Relaxed structures: Bi3Ir on amorphous ZrO2

The learned potential PET-MAD made the oxide and the electrode by melting and quenching. DFT then relaxed the atoms toward forces of 0.1 eV/Å.

A periodic stack of oxide and electrode (Bi30Ir10O84Zr42), relaxed in r2SCAN:
166
Lattice="10.5 0 0 0 10.5 0 0 0 27.7021" pbc="T T T"
Zr 3.53 2.639 0.01
Zr 1.172 6.18 0.342
Zr 9.597 9.541 0.63
Zr 10.157 2.568 0.774
O 8.243 7.845 0.751
Zr 6.939 1.268 0.968
O 0.625 4.399 1.046
O 0.434 0.64 1.073
O 3.52 0.565 1.062
O 5.388 2.892 1.113
O 0.37 7.908 1.23
O 5.138 8.432 1.293
O 8.148 3.021 1.367
Zr 6.856 4.614 1.747
O 5.001 5.785 1.734
O 7.875 10.066 1.689
O 2.738 2.824 1.937
O 2.275 6.185 2.162
Zr 7.039 8.22 2.29
Zr 1.973 0.345 2.411
O 2.683 8.923 2.358
O 7.73 6.172 2.682
Zr 3.982 7.331 2.705
O 6.051 1.112 2.898
O 0.077 2.644 2.881
Zr 1.468 4.249 3.109
Zr 4.5 2.608 3.198
Zr 1.041 7.76 3.293
O 0.118 5.892 3.389
O 0.426 9.75 3.37
O 6.085 3.987 3.561
O 5.566 7.788 3.851
O 8.647 0.895 4.009
O 2.974 1.102 3.989
O 8.093 8.418 3.982
O 3.325 4.169 4.07
Zr 8.899 6.377 4.405
O 2.778 7.379 4.454
Zr 9.715 2.557 4.828
O 8.726 4.419 4.79
Zr 6.752 0.904 4.898
Zr 9.599 9.873 5.048
O 5.091 2.156 5.146
O 0.996 3.711 5.061
O 10.343 7.848 5.069
Zr 6.597 4.236 5.529
O 5.242 10.068 5.495
O 7.228 6.324 5.69
Zr 6.381 8.249 5.704
O 10.449 0.97 5.847
Zr 3.503 0.664 5.895
O 7.649 2.452 5.857
O 7.751 9.818 6.046
Zr 2.925 4.114 6.134
O 4.87 4.623 6.354
Zr 2.989 7.614 6.429
O 2.511 9.559 6.566
O 2.937 2.26 6.898
O 4.876 7.672 6.852
O 2.272 5.843 6.964
Bi 7.61 4.088 8.644
Bi 0.146 2.726 9
Bi 5.67 1.248 9.172
Bi 7.426 7.739 9.225
Bi 9.865 10.136 9.45
Bi 3.269 4.075 9.779
Bi 10.264 6.128 9.949
Ir 8.242 1.769 10.023
Ir 5.814 3.522 10.617
Ir 7.671 5.612 10.881
Bi 7.118 10.064 11.284
Ir 1.067 3.931 11.361
Bi 4.975 6.088 11.512
Bi 0.998 8.561 11.611
Bi 8.935 3.409 12.085
Bi 2.166 1.86 12.725
Bi 5.522 2.004 12.924
Ir 6.593 4.488 13.133
Bi 8.035 7.156 13.106
Bi 1.155 5.563 13.502
Bi 9.736 0.29 13.798
Ir 10.34 8.111 14.046
Bi 4.339 4.864 14.66
Bi 5.493 8.405 14.994
Bi 2.259 9.042 15.022
Ir 1.433 1.081 15.322
Bi 7.716 4.878 15.647
Bi 4.024 1.843 15.695
Ir 8.036 7.675 15.907
Bi 0.942 3.757 16.057
Ir 9.519 9.95 16.281
Bi 0.174 7.359 16.698
Ir 5.346 6.239 16.776
Bi 6.965 10.421 17.08
Bi 9.192 2.066 17.483
Bi 5.661 3.623 17.796
Bi 3.952 8.358 17.807
Bi 1.071 0.274 17.912
Bi 3.096 5.331 18.125
Bi 7.088 7.609 18.379
O 6.678 3.484 20.631
O 4.932 6.139 20.772
O 0.489 7.705 20.856
O 8.48 5.657 21.105
O 1.641 0.372 21.401
O 3.298 2.41 21.351
O 5.403 0.93 21.477
O 1.955 5.404 21.511
O 10.42 3.795 21.632
Zr 10.402 5.963 21.601
Zr 6.679 6.62 21.568
O 8.243 1.558 21.704
O 6.949 8.632 21.675
Zr 5.198 3.139 21.83
Zr 8.335 3.498 21.922
Zr 0.768 9.251 22.006
Zr 3.54 0.306 22.122
Zr 3.508 6.697 22.098
O 3.041 8.723 22.064
Zr 7.128 0.05 22.333
Zr 1.905 3.524 22.289
O 9.342 9.635 22.521
O 6.69 4.783 22.815
O 3.786 4.382 23.015
O 5.318 7.063 23.079
O 10.227 6.197 23.517
O 5.993 2.469 23.573
O 2.943 1.085 23.838
O 5.477 10.172 23.782
O 8.8 3.407 24.014
O 2.91 6.66 24.058
O 0.892 8.936 24.099
O 1.417 3.805 24.262
O 7.806 0.421 24.428
Zr 9.319 9.48 24.524
Zr 5.678 8.266 24.579
O 7.735 8.137 24.681
Zr 6.437 4.285 24.787
O 10.359 0.758 25.052
Zr 3.116 4.764 25.067
Zr 5.448 1.284 25.241
Zr 10.06 4.973 25.179
O 8.002 5.485 25.258
O 5.062 5.685 25.388
Zr 2.131 7.953 25.433
O 3.91 8.891 25.393
Zr 8.774 1.981 25.509
Zr 1.828 0.87 25.568
O 4.408 3.144 25.564
O 1.485 5.953 25.93
O 6.884 2.599 26.036
O 3.782 0.919 26.364
O 9.819 3.388 26.519
O 9.501 8.825 26.474
Zr 8.033 7.101 26.596
O 5.958 7.833 26.581
O 1.88 9.684 26.654
O 9.825 6.141 26.902
O 1.668 2.296 26.965
O 5.947 0.248 27.164
O 3.349 4.74 27.274
O 3.086 7.466 27.407
O 8.789 1.053 27.474
Zr 4.862 6.251 27.451
Zr 4.049 9.562 27.516
O 6.817 5.528 27.619

A periodic stack of oxide and electrode (Bi30Ir10O84Zr42), relaxed in r2SCAN:
166
Lattice="10.5 0 0 0 10.5 0 0 0 27.9409" pbc="T T T"
O 7.568 6.896 0.029
O 2.332 8.371 0.081
Zr 6.218 5.174 0.199
O 5.127 9.375 0.432
Zr 6.418 0.654 0.504
Zr 1.322 2.738 0.456
O 2.28 0.89 0.661
Zr 8.684 2.995 0.716
O 10.386 4.358 1.018
O 2.232 6.116 1.347
O 9.958 6.951 1.511
Zr 8.402 8.502 1.538
O 10.126 1.795 1.551
O 7.063 2.429 1.731
O 7.945 4.82 1.696
Zr 1.343 8.13 1.871
O 2.661 3.078 1.979
O 5.185 4.733 1.988
O 5.042 0.869 2.122
O 10.224 9.391 2.176
O 7.752 10.374 2.365
O 2.752 9.501 2.568
Zr 3.128 1.071 2.65
Zr 3.167 4.975 2.756
O 7.373 7.479 2.817
Zr 9.843 5.377 2.912
Zr 9.758 0.593 3.226
Zr 6.706 4.04 3.231
O 1.221 1.179 3.694
O 1.077 4.646 3.727
O 1.632 7.484 3.733
O 4.008 6.526 3.788
O 5.34 9.24 3.825
Zr 6.395 0.548 3.899
O 5.579 2.603 4.007
O 8.626 4.301 4.13
O 8.263 1.607 4.212
Zr 3.496 8.55 4.337
O 9.67 6.71 4.48
O 3.451 4.009 4.641
Zr 6.553 7.762 4.639
O 3.576 0.659 4.66
O 6.409 5.519 4.781
O 7.56 9.517 4.957
O 10.156 10.195 5.152
Zr 1.552 0.593 5.619
Zr 1.367 3.884 5.636
Zr 0.856 7.098 5.674
O 2.141 9.076 5.734
Zr 4.563 2.423 5.81
Zr 4.371 5.646 5.769
O 0.012 2.321 5.9
Zr 8.462 5.411 5.919
O 4.81 7.644 5.864
O 6.263 1.269 5.962
Zr 8.425 1.933 6.246
O 2.385 5.817 6.217
O 2.533 2.283 6.41
O 10.455 5.176 6.368
O 7.74 7.309 6.355
Zr 8.87 9.186 6.478
O 4.94 4.053 6.83
O 7.998 3.741 6.871
O 10.383 8.047 7.052
O 8.594 0.365 7.46
Bi 3.577 9.981 8.879
Bi 0.861 0.945 9.217
Bi 6.058 7.985 9.485
Bi 4.624 5.248 10
Ir 3.305 7.667 10.395
Bi 0.778 8.693 10.449
Bi 1.587 5.304 10.79
Bi 8.463 6.557 11.067
Ir 2.629 0.088 11.357
Ir 5.64 6.847 12.029
Bi 5.104 9.59 12.006
Bi 3.431 2.682 12.206
Bi 0.476 1.672 12.323
Bi 7.007 4.287 12.448
Bi 7.878 0.674 12.806
Bi 3.117 6.661 13.082
Bi 9.729 8.024 13.616
Bi 2.355 9.793 13.993
Ir 10.232 0.194 14.542
Bi 10.156 4.817 14.686
Bi 6.4 7.085 14.69
Ir 7.944 9.493 15.131
Bi 5.239 3.195 15.23
Ir 7.568 4.509 15.166
Ir 7.811 1.75 15.278
Bi 5.431 10.446 15.592
Bi 1.096 2.122 15.959
Ir 8.961 6.994 16.071
Bi 2.685 5.211 16.272
Bi 0.416 8.871 16.771
Ir 9.207 3.207 16.989
Ir 9.244 0.486 17.062
Bi 4.413 7.624 17.11
Bi 7.212 5.356 17.712
Bi 7.597 8.825 17.781
Bi 10.488 5.493 17.916
Bi 6.949 1.735 18.004
Bi 2.811 1.013 18.302
Bi 4.124 3.723 18.477
Bi 10.335 1.813 19.168
O 3.91 9.007 20.906
O 7.407 8.364 20.953
O 10.486 4.771 21.172
O 0.748 7.778 21.447
O 4.948 2.13 21.585
O 2.627 4.162 21.645
O 7.78 3.013 21.717
Zr 9.172 8.13 21.85
Zr 5.667 8.769 21.864
Zr 1.529 5.761 21.96
Zr 2.405 9.007 22.188
O 9.196 10.047 22.302
Zr 9.108 4.22 22.436
O 8.462 6.146 22.397
Zr 3.292 2.536 22.499
O 2.166 0.661 22.563
O 2.985 7.035 22.758
Zr 6.254 2.682 22.989
O 6.379 10.297 22.988
O 5.84 7.196 23.112
O 4.053 9.171 23.529
O 4.748 3.962 23.61
O 0.811 5.673 23.843
O 0.978 9.165 23.945
O 8.854 8.119 23.959
O 9.987 3.316 24.109
O 7.526 4.229 24.139
Zr 8.284 10.225 24.057
O 4.569 1.699 24.225
Zr 7.54 6.319 24.261
Zr 1.213 0.61 24.409
O 2.179 2.75 24.378
O 7.273 1.595 24.497
Zr 4.161 7.125 24.465
Zr 5.147 10.384 24.815
O 9.744 0.788 24.982
Zr 0.302 7.488 25.135
Zr 1.002 4.126 25.297
O 9.2 5.992 25.443
O 6.874 9.411 25.418
O 3.468 5.347 25.489
O 2.297 7.521 25.534
Zr 8.53 2.784 25.556
Zr 4.138 3.342 25.574
O 6.059 6.626 25.578
O 2.561 0.243 25.762
O 4.441 8.714 25.977
O 10.381 2.952 26.708
O 0.92 5.65 26.713
O 5.024 0.868 26.815
O 2.477 3.425 26.907
O 5.484 3.806 26.92
O 10.088 7.908 26.905
Zr 6.192 8.224 27.035
O 8.126 4.348 27.114
O 7.88 1.72 27.27
Zr 2.794 6.474 27.261
Zr 9.499 5.982 27.534
Zr 3.391 10.054 27.48
O 4.789 6.562 27.832
O 7.584 9.513 27.93

A periodic stack of oxide and electrode (Bi30Ir10O84Zr42), relaxed in r2SCAN:
166
Lattice="10.5 0 0 0 10.5 0 0 0 27.7087" pbc="T T T"
O 2.625 2.439 0.11
Zr 3.668 4.341 0.248
O 5.337 5.632 0.159
Zr 7.331 9.754 0.151
Zr 7.227 2.431 0.349
O 9.121 3.547 0.295
O 5.143 2.72 0.456
O 1.398 8.484 0.485
O 0.56 1.033 0.842
O 9.345 9.145 0.839
O 2.522 5.852 1.005
O 8.361 0.907 1.073
O 7.663 6.252 1.18
O 5.847 0.464 1.259
O 3.08 0.119 1.379
O 10.384 6.143 1.636
Zr 5.66 7.069 1.581
O 0.902 3.599 1.717
O 4.265 8.457 1.91
O 6.993 8.646 2.015
Zr 2.194 1.935 2.228
O 7.211 3.382 2.187
Zr 9.312 4.097 2.349
Zr 2.125 8.962 2.306
O 3.567 3.849 2.363
Zr 8.87 7.486 2.429
Zr 9.718 0.337 2.494
Zr 1.889 5.141 2.957
Zr 5.076 10.116 3.055
O 1.305 0.303 3.151
Zr 5.46 2.889 3.201
O 10.422 8.798 3.154
O 3.965 1.398 3.289
O 9.674 2.293 3.275
O 2.079 7.171 3.318
O 8.444 5.59 3.407
O 5.601 6.375 3.399
O 6.354 1.171 3.837
O 0.133 4.662 4.068
O 3.318 9.409 4.105
O 8.721 10.433 4.19
O 1.923 2.605 4.255
O 8.388 7.718 4.534
O 5.971 9.28 4.793
O 2.688 5.28 4.865
O 5.378 3.678 4.951
Zr 2.285 0.46 5.123
Zr 6.09 7.23 5.084
Zr 0.055 2.829 5.319
Zr 9.174 5.8 5.26
Zr 2.425 7.392 5.281
Zr 9.948 9.122 5.385
Zr 7.23 0.27 5.501
O 0.277 0.831 5.658
O 0.21 7.057 5.69
O 4.3 7.265 5.938
O 1.551 9.159 5.936
Zr 3.214 3.543 5.994
O 8.87 3.878 5.97
O 7.159 5.834 6.108
O 3.459 1.534 6.23
O 7.004 1.911 6.632
O 8.449 9.579 6.598
O 1.35 3.52 6.668
Zr 6.631 3.872 6.767
O 4.639 4.12 7.34
Bi 4.792 8.137 8.611
Bi 8.636 2.062 8.942
Bi 7.573 6.899 9.007
Bi 10.469 8.578 9.06
Bi 1.692 6.056 9.294
Bi 1.152 1.047 9.614
Bi 6.101 0.276 9.679
Bi 4.716 4.194 9.688
Ir 7.348 4.268 9.659
Ir 3.925 6.664 10.719
Bi 9.867 4.66 10.896
Ir 6.271 8.388 11.098
Bi 2.765 9.114 11.168
Bi 8.904 8.831 11.693
Bi 9.842 1.645 12.015
Ir 4.903 0.078 12.062
Bi 3.126 2.211 12.087
Bi 6.517 5.918 12.138
Bi 6.519 2.397 12.227
Bi 2.813 5.635 12.96
Ir 4.599 7.847 13.156
Bi 9.854 6.349 13.372
Bi 2.149 8.94 14.274
Ir 3.244 1.045 14.587
Bi 5.6 9.961 14.579
Bi 0.842 2.478 14.796
Bi 4.948 3.291 14.901
Bi 9.331 10.104 14.874
Bi 5.085 6.791 15.609
Ir 1.181 0.239 16.186
Bi 7.832 2.025 16.172
Ir 3.561 9.348 16.599
Ir 6.304 10.146 17.162
Bi 7.857 7.786 17.327
Bi 4.02 1.354 17.375
Ir 9.117 10.167 17.483
Bi 1.129 8.884 18.228
Bi 4.96 8.243 18.587
Bi 0.476 1.303 18.683
Bi 7.478 1.002 19.165
O 1.606 6.617 20.68
O 4.786 1.415 20.988
O 3.999 4.676 21.075
O 2.594 9.781 21.089
O 6.923 3.794 21.159
O 9.988 8.61 21.337
O 6.625 9.625 21.338
Zr 4.576 9.992 21.494
Zr 5.05 3.207 21.798
Zr 3.215 6.347 21.808
Zr 0.847 10.206 21.757
O 9.713 4.923 21.915
O 0.931 1.763 22.014
Zr 0.248 6.761 22.092
O 4.585 7.813 22.063
O 7.119 6.726 22.283
Zr 8.115 8.822 22.296
Zr 7.756 4.806 22.54
Zr 0.297 3.372 22.897
O 1.516 5.086 23.029
O 1.784 7.659 23.112
O 9.068 10.457 23.168
O 4.146 10.483 23.433
O 3.92 2.77 23.527
O 6.107 4.148 23.547
O 9.339 7.408 23.55
O 3.99 5.84 23.731
O 1.476 10.226 23.68
O 9.017 2.997 23.761
Zr 5.63 7.039 23.793
O 6.595 1.354 24.059
O 6.979 8.834 24.14
Zr 2.653 1.264 24.344
O 1.455 2.951 24.602
Zr 8.558 1.134 24.688
O 4.39 8.335 24.835
Zr 2.53 4.873 24.854
Zr 2.285 8.521 24.872
O 7.163 6.249 24.997
Zr 5.539 10.124 24.96
Zr 5.581 2.954 25.054
Zr 8.755 7.841 25.412
O 4.326 1.338 25.631
O 2.299 6.673 25.81
O 4.066 4.113 25.927
O 0.354 8.294 25.869
O 8.814 9.838 26.038
O 10.184 1.458 26.086
O 2.216 10.352 26.067
O 6.972 3.741 26.374
O 7.007 1.039 26.468
O 9.416 6.246 26.597
O 1.373 4.573 26.724
O 7.24 7.888 26.947
O 5.263 9.698 26.894
Zr 7.404 5.683 26.987
Zr 0.199 10.033 27.045
Zr 0.488 2.845 27.377
Zr 0.858 6.588 27.469
Zr 4.252 0.821 27.671

A periodic stack of oxide and electrode (Bi30Ir10O84Zr42), relaxed in r2SCAN:
166
Lattice="10.5 0 0 0 10.5 0 0 0 27.4591" pbc="T T T"
O 1.679 5.455 0.025
Zr 7.149 4.744 0.083
Zr 6.116 1.307 0.2
O 8.006 2.565 0.171
Zr 3.568 5.967 0.344
O 7.549 10.054 0.301
Zr 3.404 9.405 0.396
O 9.843 0.866 1.032
O 7.801 6.758 1.115
O 10.203 3.441 1.278
O 9.904 8.607 1.337
O 4.474 0.649 1.426
O 2.907 7.654 1.482
O 2.036 10.431 1.536
O 5.248 8.562 1.741
O 10.347 6.117 1.939
O 2.297 3.235 1.986
O 7.302 4.114 2.063
O 4.657 5.645 2.074
O 6.83 1.324 2.224
Zr 8.596 2.37 2.198
Zr 0.253 10.153 2.538
Zr 3.058 1.569 2.704
Zr 0.806 4.388 2.704
Zr 8.828 7.224 2.912
Zr 6.052 10.089 2.992
Zr 4.026 7.32 3.191
O 7.805 9.036 3.193
Zr 5.877 4.545 3.41
O 9.372 0.891 3.584
O 2.207 5.929 3.587
O 9.601 3.462 3.7
O 1.464 0.903 3.815
O 4.395 3.089 3.773
O 7.295 6.101 3.972
O 10.3 8.671 4.011
O 4.379 0.47 4.072
O 5.38 8.471 4.324
O 9.895 6.05 4.538
O 1.565 3.496 4.628
O 2.737 8.403 4.579
O 4.731 5.855 4.71
O 6.873 3.39 4.819
O 6.814 0.406 4.933
Zr 1.14 7.077 4.867
Zr 0.039 2.027 5.034
Zr 8.575 9.908 5.082
Zr 5.282 1.96 5.392
Zr 3.103 4.587 5.361
Zr 8.541 4.604 5.377
Zr 4.186 9.43 5.742
Zr 6.415 7.05 5.824
O 7.958 8.259 5.949
O 9.948 0.439 6.089
O 9.661 3.322 6.315
O 1.988 6.015 6.262
O 4.234 3.395 6.392
O 4.509 0.614 6.665
O 7.377 5.546 6.666
O 4.987 8.051 6.85
Bi 9.362 4.466 9.253
Bi 7.671 9.584 9.258
Bi 5.797 6.872 9.744
Bi 9.712 1.361 9.752
Bi 9.808 7.586 9.838
Bi 6.252 3.788 9.979
Bi 2.993 4.126 10.875
Ir 7.908 5.839 11.194
Bi 2.915 7.24 11.256
Bi 4.673 9.842 11.685
Bi 1.66 1.299 11.8
Bi 10.278 4.728 12.227
Bi 8.027 8.466 12.287
Ir 5.564 7.202 12.513
Bi 8.621 1.625 12.581
Bi 6.61 4.329 13.013
Ir 3.916 5.309 13.133
Ir 0.308 2.525 13.986
Ir 4.865 8.893 14.321
Bi 2.235 9.54 14.347
Bi 5.73 0.924 14.428
Bi 3.027 3.042 14.393
Bi 1.875 6.22 14.674
Bi 9.01 7.415 15.332
Bi 9.431 0.223 15.534
Bi 5.735 6.57 15.471
Bi 9.021 3.788 15.601
Ir 1.637 1.179 15.951
Ir 6.855 9.203 16.114
Ir 3.373 7.83 16.299
Ir 1.198 3.946 16.351
Ir 4.237 10.489 16.645
Bi 6.644 1.128 17.536
Bi 10.08 5.922 17.85
Bi 1.845 9.521 17.842
Bi 10.455 2.015 18.006
Bi 3.119 2.258 17.997
Bi 2.596 5.803 17.966
Bi 5.239 8.577 18.296
Bi 8.434 9.275 18.538
O 6.754 1.688 20.827
O 10.387 2.365 20.925
O 7.144 5.118 20.936
O 0.044 9.418 20.902
O 4.779 6.808 21.035
O 2.388 0.74 21.267
O 10.088 5.885 21.281
O 5.035 9.746 21.322
Zr 6.917 10.278 21.407
O 4.476 3.774 21.569
Zr 6.497 3.386 21.721
O 1.99 4.301 21.797
O 2.237 7.643 21.79
Zr 0.201 7.706 21.822
Zr 0.253 0.669 21.902
Zr 6.588 6.661 21.906
Zr 10.431 4.06 21.996
O 7.739 8.379 22.034
Zr 3.475 5.8 22.097
Zr 3.228 9.578 22.165
Zr 3.012 2.492 22.265
O 8.782 0.554 22.511
O 8.398 3.556 22.864
O 1.149 2.006 23.278
O 5.237 5.793 23.315
O 3.744 0.775 23.478
O 1.52 9.833 23.506
O 6.584 10.266 23.52
O 6.064 2.635 23.561
O 7.829 6.443 23.741
O 10.137 8.104 23.69
O 4.013 8.607 23.948
O 0.145 4.624 23.951
O 2.768 6.362 24.032
Zr 7.88 1.527 24.109
Zr 8.16 8.581 24.148
O 3.218 3.327 24.151
Zr 8.656 4.813 24.607
Zr 1.746 8.29 24.927
Zr 4.971 10.303 24.91
Zr 4.775 6.822 25.03
Zr 2.091 1.328 25.068
O 8.672 10.299 25.14
O 9.046 2.726 25.213
O 6.294 8.261 25.237
Zr 5.037 3.235 25.31
Zr 1.802 4.891 25.285
O 6.798 4.448 25.49
O 0.657 6.546 25.532
O 6.434 1.333 25.631
O 3.886 4.989 25.936
O 2.784 9.968 25.874
O 4.016 1.587 25.976
O 0.384 0.782 26.136
O 1.382 3.071 26.089
O 3.378 7.576 26.419
O 8.654 7.969 26.354
O 9.082 5.103 26.676
O 0.727 8.646 26.699
Zr 10.097 2.509 26.933
O 5.205 9.786 26.899
O 5.674 6.395 27.034
Zr 9.562 9.865 26.968
O 5.527 3.313 27.443
Zr 10.286 6.811 27.406
Zr 6.775 8.218 27.395

A periodic stack of oxide and electrode (Bi30Ir10O84Zr42), relaxed in r2SCAN:
166
Lattice="10.5 0 0 0 10.5 0 0 0 26.7574" pbc="T T T"
Zr 2.117 2.882 0.065
Zr 2.066 8.561 0.066
Zr 9.788 0.732 0.25
O 0.485 9.656 0.297
Zr 7.561 3.32 0.583
O 3.458 4.44 0.597
Zr 9.929 5.938 0.601
O 3.795 6.949 0.946
O 1.119 6.934 0.953
O 3.387 1.587 1.097
O 5.898 10.014 1.073
O 0.923 4.328 1.214
O 6.434 7.448 1.295
O 0.79 1.751 1.498
O 3.16 9.491 1.474
O 6.099 2.118 1.636
O 6.064 4.746 1.603
O 8.593 9.728 1.691
O 8.664 1.869 1.831
O 8.777 4.62 1.763
Zr 2.471 5.65 1.944
O 9.236 7.072 2.229
Zr 4.737 8.36 2.217
Zr 7.142 0.412 2.54
Zr 2.356 0.711 2.597
Zr 7.412 6.223 2.711
Zr 10.255 3.021 2.853
Zr 5.439 3.475 3.209
O 0.868 9.653 3.275
O 3.586 4.648 3.375
O 2.963 7.247 3.397
Zr 9.521 8.749 3.362
O 3.938 2.092 3.639
O 5.564 6.971 3.595
O 5.764 9.601 3.617
O 0.513 4.74 3.724
O 1.426 2.095 3.961
O 7.108 4.573 3.997
O 3.318 10.157 4.025
O 6.391 1.716 4.184
O 8.331 10.206 4.225
O 7.94 7.57 4.295
O 9.433 2.204 4.572
Zr 2.039 8.718 4.841
O 0.346 7.492 4.892
Zr 4.169 6.221 4.985
Zr 4.691 0.708 5.059
Zr 2.873 3.397 5.134
Zr 6.332 8.377 5.23
O 4.913 4.188 5.322
Zr 0.345 5.497 5.505
O 4.048 8.213 5.604
Zr 7.88 1.215 5.748
O 2.449 5.528 5.776
Zr 0.508 1.477 5.894
Zr 7.081 4.728 6.044
O 1.398 10.18 5.988
O 6.018 6.551 6.136
O 6.28 10.283 6.138
O 3.478 1.809 6.18
O 1.081 3.422 6.215
O 8.997 5.244 6.169
O 7.164 2.847 6.614
O 9.425 0.859 6.893
Bi 5.279 4.573 8.975
Bi 1.444 0.579 9.164
Bi 9.03 2.892 9.421
Bi 5.497 1.609 9.527
Bi 8.694 5.95 9.705
Bi 2.211 3.656 10.054
Bi 9.072 9.891 10.286
Bi 3.475 9.14 10.592
Ir 3.166 1.391 11.218
Bi 0.826 6.955 11.168
Ir 7.62 1.548 11.326
Ir 0.102 1.7 11.356
Bi 4.687 5.704 11.659
Ir 8.905 6.146 12.426
Bi 6.982 8.072 12.359
Bi 7.277 4.005 12.575
Bi 5.406 0.559 12.718
Ir 9.741 8.752 12.695
Bi 0.239 3.934 12.897
Bi 1.599 10.225 12.944
Bi 3.408 3.259 13.214
Bi 9.021 0.793 13.521
Bi 3.678 7.698 14.4
Bi 0.256 6.98 14.603
Ir 8.949 4.918 14.901
Ir 7.956 7.743 14.878
Bi 6.252 5.629 15.141
Ir 5.468 9.619 15.069
Ir 10.133 9.555 15.345
Ir 2.549 9.909 15.517
Bi 4.272 1.473 15.986
Bi 8.151 2.642 16.416
Bi 7.697 9.764 16.707
Bi 0.457 4.254 16.785
Bi 0.724 1.029 16.968
Bi 3.26 6.045 17.07
Bi 8.556 6.295 17.34
Bi 4.366 8.943 17.464
Bi 0.957 8.544 17.552
Bi 6.05 4.344 17.922
O 2.382 1.168 19.951
O 10.32 7.221 20.291
O 3.049 8.097 20.29
O 1.857 4.852 20.433
O 6.982 7.497 20.581
O 7.399 1.634 20.704
O 10.357 3.071 20.669
O 4.851 5.497 20.702
O 5.063 10.437 20.729
O 8.486 4.831 20.823
Zr 3.006 9.96 20.896
Zr 1.836 2.72 20.965
Zr 10.393 5.417 21.114
Zr 3.132 6.27 21.173
Zr 6.682 5.71 21.35
Zr 8.59 2.831 21.626
Zr 6.413 9.103 21.555
O 3.785 2.805 21.684
O 1.111 10.022 21.738
Zr 5.617 1.728 21.754
Zr 10.331 8.45 21.846
O 8.526 9.349 21.89
O 6.595 3.587 22.073
O 1.535 7.121 22.381
O 5.03 8.089 22.599
O 6.62 0.249 22.895
O 0.453 4.483 22.869
O 9.574 6.732 22.868
O 3.338 10.134 22.942
O 1.669 2.129 23.035
O 3.086 5.223 23.033
O 9.379 1.608 23.215
O 6.745 5.854 23.368
O 5.219 2.316 23.675
Zr 3.42 3.298 23.743
Zr 1.506 0.184 23.831
O 8.541 3.958 23.763
Zr 8.437 10.284 23.767
O 10.379 9.461 23.91
Zr 1.445 5.976 24.048
Zr 6.521 3.832 24.21
Zr 10.308 3.149 24.416
O 7.654 8.413 24.352
Zr 4.237 8.689 24.359
Zr 8.375 6.436 24.465
O 4.74 4.596 24.958
O 1.747 3.983 25.069
O 2.642 7.313 25.105
O 10.222 5.59 25.32
O 2.665 9.821 25.325
O 5.407 10.033 25.355
O 0.704 1.448 25.486
O 3.479 2.077 25.463
O 5.484 7.473 25.628
O 6.469 2.403 25.87
O 8.259 10.497 25.859
O 7.185 4.982 25.956
O 9.26 2.843 26.25
O 8.574 7.252 26.411
Zr 7.067 8.733 26.398
Zr 5.003 1.147 26.498
Zr 5.132 5.686 26.601
